Relaxed structures from a DFT study of interstitial H in amorphous In-Ga-Zn oxide (In:Ga:Zn = 3:1:1)

They can include metastable forms and reference structures, such as a clean host or a free molecule. Learned potentials proposed many of the starting structures, and made any amorphous part.

A periodic cell (Ga14HIn42O98Zn14, charge -1), relaxed in r2SCAN:
169
Lattice="12.9744 0 0 0 12.9744 0 0 0 12.9744" pbc="T T T"
Ga 11.988 4.294 0.062
O 8.925 6.553 0.065
O 3.052 7.85 0.121
O 1.605 0.749 0.255
In 3.388 1.867 0.543
O 10.106 4.213 0.525
In 1.203 6.891 0.505
O 8.07 1.557 0.59
O 5.176 3.143 0.569
O 4.687 0.297 0.706
O 11.982 2.475 0.741
In 10.445 11.738 0.737
O 12.298 10.67 0.954
O 0.271 5.106 1.108
In 0.914 12.044 1.167
In 9.976 2.192 1.262
Zn 4.957 5.022 1.343
O 5.927 7.491 1.286
O 2.424 10.703 1.313
In 6.338 9.63 1.431
O 11.397 7.429 1.544
In 6.96 2.901 1.739
Zn 8.979 5.31 1.736
O 6.885 4.997 1.827
Zn 3.978 7.564 1.832
O 6.94 11.607 2.114
O 10.321 0.27 2.219
O 3.389 5.699 2.194
O 9.66 10.405 2.225
O 0.901 7.717 2.444
O 2.806 2.269 2.473
In 12.273 9.11 2.535
Zn 12.251 5.955 2.632
In 5.429 12.857 2.573
O 4.421 9.305 2.653
O 8.851 3.161 2.788
Zn 6.877 6.811 2.944
Ga 3.08 10.499 3.038
O 5.896 1.799 3.146
O 8.839 6.676 3.084
O 0.459 12.802 3.127
In 2.445 4.125 3.236
O 7.085 9.005 3.328
In 8.681 12.029 3.26
O 3.62 12.272 3.423
Zn 11.61 0.539 3.676
In 9.162 8.835 3.663
H 12.123 10.602 3.671
O 11.164 4.861 3.822
In 2.135 0.884 3.948
O 0.85 5.214 3.961
O 1.545 10.082 3.959
Zn 1.551 6.989 4.107
O 11.203 8.211 4.146
Zn 5.301 8.818 4.428
O 8.663 0.613 4.645
O 4.142 4.009 4.647
Ga 5.18 2.463 4.672
O 5.952 6.878 4.684
O 11.29 2.123 4.791
In 9.204 2.65 4.791
O 1.434 2.724 4.801
O 3.273 7.486 4.827
Ga 0.282 11.378 4.768
In 9.845 6.063 4.854
O 9.048 10.668 4.88
In 12.565 3.84 5.02
O 3.876 1.317 5.305
O 4.05 10.211 5.303
O 6.256 12.242 5.273
O 11.694 12.431 5.319
Zn 4.328 12.266 5.407
In 4.311 5.872 5.604
O 8.965 7.829 5.599
O 1.656 12.436 5.565
O 8.627 4.513 5.748
O 6.664 2.601 5.753
In 2.186 9.133 5.766
Zn 7.326 10.668 5.768
O 0.796 7.452 6.006
In 11.829 8.291 6.107
O 0.254 10.112 6.283
In 7.455 0.629 6.438
In 7.209 7.277 6.428
O 6.347 9.167 6.449
In 2.771 2.838 6.457
O 11.169 6.317 6.53
In 10.229 11.399 6.465
Ga 7.099 4.114 6.73
In 11.514 1.337 6.924
O 2.614 5.043 6.856
O 9.335 1.838 7.005
O 12.434 3.267 7.025
O 5.921 5.587 7.053
In 4.769 10.142 7.342
O 8.295 11.748 7.287
Ga 2.099 12.633 7.332
Zn 1.032 6.118 7.36
O 10.848 9.61 7.469
O 3.909 12.12 7.451
O 1.764 1.422 7.617
O 3.089 9.049 7.633
O 4.391 3.346 7.759
O 11.448 12.403 7.956
O 8.091 6.639 8.241
O 6.416 0.8 8.322
In 10.137 6.229 8.294
In 12.722 10.475 8.33
O 7.239 3.586 8.501
Ga 3.378 4.773 8.632
O 12.857 5.714 8.819
O 1.449 11.621 8.757
Ga 5.587 2.452 8.997
In 9.227 2.541 9.029
In 12.375 3.711 9.099
O 2.927 6.592 9.132
O 5.787 10.67 9.123
O 11.373 1.855 9.156
Ga 2.414 8.387 9.157
O 0.609 8.664 9.233
Zn 10.087 9.313 9.299
In 7.723 11.835 9.303
O 1.867 3.811 9.4
O 10.269 4.456 9.357
In 6.598 5.658 9.353
In 4.811 12.634 9.357
Zn 2.247 1.881 9.455
O 4.068 1.506 9.699
O 10.756 7.595 9.697
O 8.985 0.416 9.857
O 4.704 4.804 9.977
O 8.44 9.987 10.021
In 11.02 12.871 10.045
O 11.49 10.718 10.075
In 12.676 7.017 10.409
O 0.957 0.814 10.453
Ga 1.789 12.162 10.54
O 5.832 7.403 10.571
O 3.484 8.895 10.595
O 6.162 2.615 10.84
In 5.799 9.44 10.838
O 3.561 11.868 10.909
O 6.459 12.581 10.944
O 9.179 2.711 11.129
O 7.543 5.309 11.131
Ga 1.713 4.193 11.225
In 3.778 6.751 11.191
O 12.928 3.547 11.406
In 7.702 1.254 11.545
In 9.47 4.761 11.474
O 1.726 5.971 11.557
Ga 4.998 3.785 11.693
O 1.182 10.977 11.814
O 11.38 5.865 11.881
Ga 8.794 9.952 11.865
In 12.306 9.999 11.855
O 3.101 3.258 11.954
O 0.104 8.119 12.142
O 11.597 12.844 12.096
In 12.946 1.481 12.177
O 10.386 9.076 12.248
O 8.961 11.682 12.342
Zn 5.074 12.171 12.253
O 4.993 5.554 12.437
O 7.314 9.038 12.449
In 2.933 9.875 12.429
In 6.896 6.783 12.496
O 5.025 10.248 12.677
Ga 10.584 7.337 12.907

A periodic cell (Ga14HIn42O98Zn14, charge -1), relaxed in HSE06:
169
Lattice="12.9744 0 0 0 12.9744 0 0 0 12.9744" pbc="T T T"
Ga 11.96 4.296 0.036
O 8.906 6.594 0.049
O 3.009 7.85 0.147
O 1.558 0.764 0.287
In 3.348 1.884 0.543
O 10.079 4.227 0.516
In 1.152 6.908 0.483
O 8.064 1.595 0.567
O 5.17 3.136 0.577
O 4.629 0.307 0.66
O 11.94 2.481 0.694
In 10.432 11.741 0.752
O 12.281 10.697 0.908
O 0.227 5.128 1.073
In 0.898 12.047 1.188
In 9.963 2.197 1.262
Zn 4.985 5.021 1.333
O 5.929 7.489 1.266
O 2.405 10.714 1.323
In 6.325 9.629 1.424
O 11.361 7.431 1.526
In 6.964 2.903 1.75
Zn 8.958 5.364 1.695
O 6.902 4.981 1.848
Zn 3.976 7.547 1.831
O 10.312 0.273 2.216
O 3.442 5.675 2.24
O 6.91 11.604 2.158
O 9.662 10.414 2.26
O 0.837 7.68 2.446
O 2.808 2.259 2.482
In 12.218 9.085 2.514
In 5.4 12.879 2.491
Zn 12.25 5.945 2.627
O 4.422 9.303 2.642
O 8.852 3.101 2.807
Zn 6.884 6.823 2.944
Ga 3.092 10.501 3.034
O 5.907 1.778 3.139
O 8.847 6.671 3.097
O 0.488 12.794 3.136
In 2.493 4.108 3.26
O 7.09 8.993 3.295
In 8.666 12.009 3.29
O 3.654 12.264 3.425
H 12.202 10.566 3.56
Zn 11.611 0.492 3.683
In 9.147 8.831 3.693
O 11.195 4.865 3.864
O 0.878 5.164 3.948
In 2.15 0.874 3.961
O 1.599 10.073 3.995
Zn 1.521 6.963 4.109
O 11.177 8.212 4.164
Zn 5.327 8.843 4.416
O 8.681 0.583 4.68
Ga 5.204 2.433 4.676
O 4.173 3.985 4.661
O 5.931 6.906 4.678
O 11.303 2.078 4.833
In 9.213 2.618 4.794
O 1.462 2.705 4.822
O 3.243 7.447 4.835
Ga 0.334 11.346 4.775
In 9.842 6.05 4.862
O 9.029 10.653 4.907
In 12.591 3.802 5.01
O 11.704 12.296 5.238
O 3.891 1.306 5.303
O 4.083 10.183 5.322
Zn 4.357 12.25 5.405
O 6.276 12.216 5.408
In 4.317 5.86 5.581
O 8.924 7.795 5.594
O 1.673 12.441 5.57
O 8.637 4.482 5.732
O 6.678 2.577 5.758
In 2.217 9.096 5.776
Zn 7.361 10.661 5.878
O 0.789 7.436 6.01
In 11.84 8.285 6.103
O 0.294 10.084 6.284
In 7.178 7.269 6.426
In 10.252 11.405 6.449
In 7.477 0.622 6.474
In 2.807 2.829 6.462
O 6.363 9.158 6.516
O 11.129 6.35 6.554
Ga 7.109 4.1 6.719
O 2.639 5.032 6.859
In 11.488 1.394 6.966
O 9.331 1.858 7.027
O 12.435 3.291 7.028
O 5.923 5.564 7.009
O 8.354 11.766 7.337
Ga 2.115 12.641 7.331
Zn 1.057 6.106 7.364
O 10.884 9.632 7.448
In 4.775 10.141 7.357
O 3.914 12.107 7.46
O 1.809 1.427 7.623
O 3.098 9.054 7.651
O 4.399 3.341 7.773
O 11.459 12.457 7.913
O 8.046 6.63 8.235
O 6.434 0.811 8.342
In 10.078 6.244 8.287
In 12.75 10.468 8.309
O 7.241 3.596 8.495
Ga 3.383 4.77 8.636
O 1.437 11.64 8.744
O 12.894 5.713 8.841
Ga 5.593 2.459 9.005
In 9.219 2.563 9.034
In 12.355 3.742 9.099
O 2.934 6.593 9.14
O 5.793 10.674 9.143
O 11.37 1.886 9.167
Ga 2.42 8.381 9.167
O 0.618 8.665 9.228
O 10.261 4.477 9.339
Zn 10.111 9.347 9.28
In 7.734 11.852 9.333
In 4.826 12.645 9.335
O 1.886 3.815 9.411
In 6.582 5.648 9.354
Zn 2.268 1.888 9.465
O 4.091 1.504 9.707
O 10.742 7.608 9.653
O 8.994 0.432 9.875
O 4.708 4.813 9.975
O 8.482 10.027 10.018
O 11.527 10.744 10.041
In 11.021 12.884 10.014
In 12.636 7.043 10.376
O 0.994 0.814 10.475
Ga 1.795 12.15 10.529
O 5.806 7.417 10.578
O 3.466 8.883 10.624
O 6.164 2.648 10.842
In 5.738 9.445 10.844
O 3.57 11.865 10.861
O 6.468 12.611 10.945
O 9.147 2.747 11.107
O 7.56 5.365 11.109
Ga 1.704 4.204 11.223
In 3.767 6.742 11.2
O 12.925 3.551 11.396
In 7.69 1.29 11.535
In 9.455 4.774 11.467
O 1.745 5.971 11.578
Ga 4.983 3.784 11.705
In 12.302 10.023 11.835
O 1.199 10.953 11.792
O 11.345 5.87 11.853
Ga 8.783 9.959 11.859
O 3.091 3.265 11.963
O 0.054 8.118 12.116
O 11.576 12.861 12.052
In 12.929 1.475 12.161
O 10.381 9.087 12.213
Zn 5.046 12.18 12.21
O 4.998 5.555 12.428
O 7.283 9.067 12.425
O 8.943 11.668 12.389
In 6.887 6.82 12.466
In 2.916 9.862 12.458
O 4.997 10.26 12.682
Ga 10.574 7.354 12.877

A periodic cell (Ga14HIn42O98Zn14, charge +1), relaxed in r2SCAN:
169
Lattice="12.9744 0 0 0 12.9744 0 0 0 12.9744" pbc="T T T"
Ga 11.978 4.223 0.022
O 2.978 7.798 0.074
O 1.578 0.767 0.254
H 8.026 11.771 0.318
In 3.319 1.971 0.535
In 1.088 6.847 0.475
O 4.594 0.384 0.587
O 8 1.542 0.619
O 5.147 3.214 0.636
O 10.103 4.235 0.569
O 11.874 2.39 0.664
In 10.554 11.665 0.883
O 0.318 4.967 1.075
O 12.422 10.643 1.141
In 9.898 2.197 1.297
O 5.862 7.455 1.282
In 1.039 12.061 1.259
Zn 5.033 5.143 1.366
O 2.504 10.683 1.413
In 6.235 9.586 1.471
Zn 9.035 5.491 1.595
O 11.719 7.317 1.57
O 7.021 5.051 1.723
In 6.94 2.942 1.781
Zn 3.771 7.574 1.879
O 6.858 11.638 2.076
O 9.522 10.453 2.209
O 10.256 0.266 2.257
O 3.468 5.675 2.305
O 1.362 7.747 2.381
In 5.313 12.918 2.41
O 2.78 2.277 2.487
In 12.684 9.026 2.538
Zn 12.22 5.682 2.602
O 4.385 9.249 2.712
O 8.79 3.022 2.885
Zn 6.926 6.839 2.914
O 8.949 6.723 3.053
O 0.458 12.839 3.147
O 5.881 1.769 3.171
Ga 3.075 10.477 3.211
In 2.454 4.128 3.26
O 7.102 8.952 3.292
In 8.604 12.026 3.291
O 3.587 12.32 3.416
In 9.215 8.865 3.628
Zn 11.6 0.471 3.683
O 11.103 4.725 3.846
O 1.267 10.105 3.844
O 0.778 5.197 3.913
In 2.096 0.933 3.963
Zn 1.632 6.894 4.105
O 11.345 8.729 4.08
Zn 5.291 8.695 4.42
Ga 5.174 2.446 4.7
O 4.127 3.98 4.701
O 6.026 6.767 4.665
O 8.477 0.509 4.758
O 1.414 2.76 4.837
O 11.257 1.965 4.915
In 9.116 2.525 4.869
In 9.748 5.933 4.851
O 3.318 7.468 4.896
O 8.964 10.64 4.892
Ga 0.347 11.385 4.894
O 11.581 11.933 4.926
In 12.527 3.776 5.047
O 3.777 10.277 5.146
O 3.836 1.334 5.326
Zn 4.216 12.345 5.4
O 9.03 7.81 5.546
In 4.361 5.838 5.637
O 1.611 12.524 5.618
O 6.631 2.535 5.823
O 8.578 4.439 5.77
In 2.169 9.05 5.833
O 0.758 7.418 5.933
Zn 7.389 10.541 5.912
O 6.05 11.962 5.888
In 11.782 8.271 6.032
O 6.206 9.067 6.313
O 0.346 10.084 6.333
In 7.25 7.253 6.41
In 10.242 11.349 6.426
In 2.758 2.856 6.499
O 11.148 6.301 6.453
In 7.385 0.544 6.589
Ga 7.059 4.069 6.781
O 2.601 5.064 6.876
In 11.443 1.451 7.051
O 9.269 1.829 7.086
O 12.375 3.345 7.072
O 5.944 5.59 7.091
In 4.823 10.333 7.211
Zn 0.965 6.062 7.287
O 8.373 11.687 7.388
Ga 2.023 12.69 7.406
O 10.888 9.577 7.461
O 3.811 12.193 7.496
O 3.217 9.11 7.625
O 1.689 1.482 7.668
O 4.379 3.369 7.776
O 11.494 12.448 7.797
O 8.146 6.668 8.228
In 10.21 6.248 8.296
In 12.772 10.378 8.338
O 6.432 0.852 8.456
O 7.222 3.61 8.564
Ga 3.378 4.803 8.657
O 12.784 5.748 8.755
O 1.4 11.621 8.79
Ga 5.537 2.524 9.072
In 9.182 2.574 9.098
Ga 2.533 8.423 9.131
O 5.823 10.706 9.097
O 11.356 1.861 9.222
In 12.369 3.74 9.16
O 2.988 6.618 9.172
O 0.714 8.645 9.254
Zn 10.104 9.318 9.293
In 4.805 12.675 9.348
O 1.841 3.847 9.415
O 10.271 4.471 9.37
In 6.624 5.71 9.374
In 7.73 11.853 9.383
Zn 2.201 1.902 9.509
O 4.027 1.535 9.74
O 10.78 7.614 9.746
O 9.032 0.397 9.97
O 4.733 4.792 9.979
O 11.529 10.726 10.019
In 11.065 12.838 9.958
O 8.563 10.07 10.14
In 12.744 7.03 10.378
O 0.891 0.757 10.458
O 5.85 7.431 10.571
O 3.514 8.934 10.627
Ga 1.794 12.135 10.558
In 5.712 9.466 10.814
O 6.117 2.655 10.901
O 3.566 11.86 10.865
O 6.481 12.596 11.009
O 9.147 2.778 11.178
Ga 1.664 4.228 11.237
O 7.573 5.368 11.166
In 3.783 6.772 11.207
O 12.922 3.475 11.394
In 9.509 4.847 11.483
O 1.598 6.027 11.495
In 7.643 1.35 11.563
Ga 4.984 3.845 11.744
O 11.464 5.809 11.876
In 12.308 10.143 11.888
O 1.228 10.964 11.877
O 3.078 3.358 11.974
Ga 8.774 9.873 11.958
O 11.585 12.578 12.118
In 12.875 1.37 12.178
O 12.805 8.124 12.197
Zn 5.012 12.183 12.209
O 4.991 5.599 12.442
In 6.935 6.831 12.512
O 7.255 9.051 12.476
O 10.424 9.288 12.474
In 2.941 9.845 12.511
O 5.007 10.274 12.702
O 8.757 11.65 12.655
O 9.102 6.734 12.948
Ga 10.851 7.424 12.893

A periodic cell (Ga14HIn42O98Zn14, charge +1), relaxed in HSE06:
169
Lattice="12.9744 0 0 0 12.9744 0 0 0 12.9744" pbc="T T T"
O 2.965 7.797 0.087
O 1.546 0.775 0.293
H 8.038 11.76 0.347
In 3.305 1.967 0.544
In 1.071 6.858 0.462
O 4.553 0.365 0.596
O 8.008 1.574 0.594
O 11.843 2.396 0.618
O 5.149 3.195 0.627
O 10.085 4.241 0.556
In 10.559 11.674 0.892
O 0.276 4.996 1.048
O 12.42 10.651 1.142
In 9.896 2.2 1.293
Zn 5.044 5.12 1.348
O 5.886 7.459 1.26
In 1.038 12.064 1.286
O 2.494 10.689 1.418
In 6.231 9.588 1.46
Zn 9.004 5.503 1.585
O 11.672 7.336 1.569
In 6.942 2.93 1.784
O 7.006 5.024 1.774
Zn 3.805 7.55 1.867
O 6.857 11.643 2.087
O 9.551 10.465 2.238
O 10.263 0.269 2.254
O 3.488 5.659 2.309
O 1.288 7.725 2.378
In 5.308 12.913 2.399
O 2.773 2.276 2.492
In 12.644 9.024 2.538
Zn 12.221 5.689 2.599
O 4.383 9.244 2.698
O 8.795 2.99 2.882
Zn 6.931 6.844 2.919
O 8.95 6.722 3.066
O 5.874 1.759 3.158
Ga 3.073 10.466 3.212
O 0.477 12.845 3.161
In 2.483 4.121 3.273
O 7.107 8.965 3.268
In 8.606 12.017 3.302
O 3.607 12.304 3.426
In 9.207 8.866 3.643
Zn 11.604 0.45 3.696
O 1.269 10.096 3.844
O 11.128 4.754 3.887
O 0.799 5.158 3.902
In 2.111 0.93 3.973
Zn 1.601 6.881 4.101
O 11.337 8.723 4.097
Zn 5.304 8.728 4.416
Ga 5.182 2.434 4.695
O 4.144 3.975 4.699
O 5.997 6.804 4.66
O 8.478 0.506 4.758
O 11.253 1.961 4.919
In 9.12 2.516 4.86
O 1.432 2.746 4.855
In 9.742 5.935 4.863
O 3.283 7.438 4.9
O 8.967 10.643 4.906
Ga 0.372 11.373 4.908
O 11.607 11.915 4.938
In 12.542 3.749 5.038
O 3.79 10.243 5.147
O 3.846 1.33 5.321
Zn 4.225 12.33 5.407
O 8.986 7.796 5.537
In 4.359 5.834 5.619
O 1.635 12.515 5.62
O 8.575 4.423 5.746
O 6.632 2.523 5.819
In 2.182 9.024 5.84
O 0.746 7.41 5.944
O 6.057 11.964 5.91
In 11.792 8.269 6.039
Zn 7.405 10.553 5.955
O 6.216 9.079 6.336
O 0.384 10.075 6.345
In 7.219 7.254 6.403
In 10.257 11.354 6.426
In 2.778 2.849 6.505
O 11.101 6.341 6.485
In 7.391 0.543 6.588
Ga 7.061 4.061 6.767
O 2.62 5.056 6.883
In 11.416 1.469 7.059
O 9.263 1.844 7.088
O 12.371 3.34 7.066
O 5.943 5.576 7.051
In 4.822 10.319 7.226
Zn 0.984 6.054 7.299
O 10.92 9.597 7.449
O 8.392 11.705 7.399
Ga 2.035 12.688 7.406
O 3.815 12.167 7.502
O 3.223 9.097 7.633
O 1.733 1.478 7.672
O 4.387 3.361 7.777
O 11.47 12.479 7.791
O 8.102 6.668 8.22
In 10.152 6.262 8.302
In 12.803 10.357 8.34
O 6.442 0.847 8.451
O 7.224 3.615 8.55
Ga 3.389 4.794 8.66
O 12.823 5.73 8.782
O 1.389 11.637 8.788
Ga 5.547 2.524 9.069
In 9.18 2.585 9.088
Ga 2.542 8.406 9.141
O 5.827 10.704 9.111
O 11.351 1.869 9.227
In 12.348 3.748 9.152
O 3.013 6.612 9.191
O 0.725 8.625 9.245
Zn 10.136 9.345 9.29
In 4.816 12.677 9.333
O 1.868 3.844 9.424
O 10.263 4.483 9.352
In 6.61 5.703 9.371
In 7.731 11.869 9.386
Zn 2.224 1.903 9.517
O 4.053 1.529 9.734
O 10.784 7.622 9.709
In 11.053 12.836 9.946
O 9.034 0.402 9.975
O 4.75 4.783 9.969
O 11.572 10.739 10.012
O 8.607 10.118 10.135
In 12.723 7.032 10.37
O 0.932 0.761 10.488
O 5.83 7.443 10.579
O 3.498 8.928 10.647
Ga 1.801 12.123 10.556
In 5.672 9.473 10.817
O 3.576 11.864 10.836
O 6.125 2.67 10.895
O 6.489 12.613 11.008
O 9.12 2.799 11.146
O 7.594 5.423 11.14
Ga 1.662 4.23 11.233
In 3.775 6.77 11.222
O 12.919 3.483 11.382
In 9.495 4.843 11.479
O 1.606 6.025 11.507
In 7.64 1.367 11.551
Ga 4.972 3.833 11.742
O 11.424 5.822 11.86
Ga 8.775 9.89 11.946
In 12.312 10.145 11.892
O 1.238 10.942 11.865
O 3.068 3.35 11.985
O 11.581 12.581 12.106
In 12.876 1.365 12.173
O 12.801 8.123 12.181
Zn 5.001 12.197 12.193
O 4.995 5.591 12.427
O 7.245 9.082 12.447
O 10.423 9.287 12.449
In 6.932 6.866 12.478
In 2.933 9.836 12.534
O 4.991 10.28 12.702
O 8.766 11.643 12.687
Ga 10.822 7.428 12.894
Ga 11.958 4.23 12.972
O 9.072 6.752 12.96

A periodic cell (Ga14HIn42O98Zn14, charge +1), relaxed in r2SCAN:
169
Lattice="12.9744 0 0 0 12.9744 0 0 0 12.9744" pbc="T T T"
Ga 11.998 4.254 0.042
O 9.038 6.655 0.033
O 3.061 7.802 0.079
O 1.601 0.758 0.262
In 3.345 1.936 0.526
In 1.18 6.851 0.464
O 4.635 0.351 0.608
O 8.044 1.519 0.646
O 5.178 3.164 0.62
O 10.12 4.236 0.59
O 11.927 2.43 0.695
In 10.441 11.719 0.781
O 0.326 5.022 1.085
O 12.332 10.667 1.111
In 0.979 12.046 1.21
In 9.94 2.202 1.299
Zn 4.989 5.031 1.35
O 5.961 7.477 1.351
In 6.219 9.607 1.364
O 2.451 10.659 1.382
O 11.58 7.351 1.612
Zn 9.026 5.445 1.654
In 6.96 2.881 1.793
O 6.977 4.982 1.78
Zn 3.894 7.548 1.841
O 9.504 10.447 2.2
O 10.277 0.272 2.251
O 3.465 5.677 2.279
O 1.275 7.733 2.381
O 6.767 11.515 2.369
O 2.801 2.281 2.479
In 12.629 9.044 2.491
In 5.291 12.892 2.455
Zn 12.239 5.749 2.606
O 4.388 9.255 2.692
O 8.82 3.041 2.886
Zn 6.859 6.627 2.94
O 8.856 6.747 3.073
O 0.455 12.823 3.128
O 5.883 1.745 3.184
Ga 3.037 10.465 3.169
In 2.442 4.127 3.254
In 8.664 12.064 3.285
O 7.083 9.11 3.368
O 3.544 12.3 3.423
H 6.991 10.063 3.543
In 9.286 8.866 3.628
Zn 11.619 0.482 3.674
O 11.109 4.774 3.843
O 1.247 10.09 3.842
In 2.082 0.93 3.943
O 0.787 5.206 3.924
Zn 1.613 6.919 4.102
O 11.372 8.732 4.107
Zn 5.08 8.641 4.486
O 5.99 6.807 4.649
Ga 5.17 2.446 4.699
O 4.133 3.987 4.678
O 8.486 0.526 4.759
O 1.412 2.759 4.825
O 11.271 1.975 4.911
In 9.134 2.536 4.874
In 9.746 5.952 4.86
O 3.309 7.467 4.911
O 8.937 10.639 4.89
Ga 0.33 11.383 4.88
O 11.562 11.932 4.908
In 12.524 3.791 5.047
O 3.761 10.246 5.135
O 3.829 1.332 5.312
Zn 4.2 12.339 5.402
O 9.02 7.83 5.534
O 1.587 12.524 5.614
O 8.566 4.454 5.75
In 4.342 5.818 5.656
O 6.629 2.54 5.815
In 2.128 9.067 5.846
O 6.037 11.954 5.894
O 0.762 7.411 5.955
Zn 7.401 10.545 5.997
In 11.792 8.273 6.067
O 6.189 9.067 6.31
O 0.316 10.096 6.344
In 7.242 7.267 6.402
In 10.246 11.349 6.424
In 2.757 2.847 6.494
O 11.138 6.307 6.464
In 7.382 0.549 6.581
Ga 7.062 4.068 6.774
O 2.604 5.05 6.871
In 11.441 1.454 7.066
O 9.272 1.851 7.078
O 12.371 3.354 7.074
O 5.949 5.594 7.067
In 4.802 10.333 7.208
Zn 0.985 6.066 7.327
O 8.376 11.692 7.387
Ga 1.99 12.687 7.405
O 10.866 9.579 7.471
O 3.78 12.19 7.485
O 3.198 9.111 7.619
O 1.69 1.486 7.664
O 4.392 3.362 7.776
O 11.479 12.448 7.81
O 8.149 6.661 8.207
In 10.212 6.23 8.311
O 6.418 0.847 8.428
In 12.737 10.387 8.365
O 7.23 3.614 8.557
Ga 3.399 4.791 8.656
O 12.799 5.743 8.79
O 1.365 11.635 8.799
Ga 5.571 2.504 9.077
In 9.176 2.561 9.113
O 3.014 6.612 9.141
Ga 2.528 8.413 9.13
O 5.801 10.707 9.072
O 11.361 1.859 9.23
In 12.373 3.734 9.17
O 0.708 8.638 9.24
Zn 10.057 9.296 9.307
In 4.797 12.668 9.336
O 1.867 3.849 9.412
O 10.267 4.459 9.391
In 6.645 5.704 9.366
In 7.737 11.819 9.388
Zn 2.242 1.91 9.495
O 10.797 7.611 9.722
O 4.059 1.54 9.756
O 9.007 0.413 9.902
O 4.753 4.792 9.99
O 11.477 10.715 10.042
In 11.034 12.841 10.011
O 8.437 9.958 10.084
In 12.739 7.043 10.408
O 0.954 0.811 10.467
O 5.869 7.421 10.571
O 3.528 8.916 10.611
Ga 1.775 12.153 10.566
In 5.772 9.462 10.784
O 6.181 2.621 10.905
O 3.549 11.857 10.863
O 6.46 12.575 10.969
O 9.175 2.728 11.208
Ga 1.705 4.223 11.233
O 7.584 5.354 11.154
In 3.821 6.757 11.189
O 12.942 3.517 11.403
In 9.501 4.796 11.507
O 1.666 6.021 11.494
In 7.701 1.238 11.599
Ga 5.039 3.819 11.731
O 11.441 5.836 11.897
Ga 8.782 9.96 11.933
In 12.275 10.1 11.902
O 1.195 10.966 11.866
O 3.115 3.356 11.985
O 11.664 12.674 12.09
In 12.917 1.422 12.178
O 12.93 8.133 12.216
Zn 5.013 12.182 12.191
O 10.405 9.157 12.368
O 8.93 11.701 12.398
O 5.038 5.588 12.458
In 6.948 6.829 12.507
O 7.277 9.056 12.473
In 2.923 9.844 12.466
O 4.996 10.267 12.664
Ga 10.761 7.383 12.924
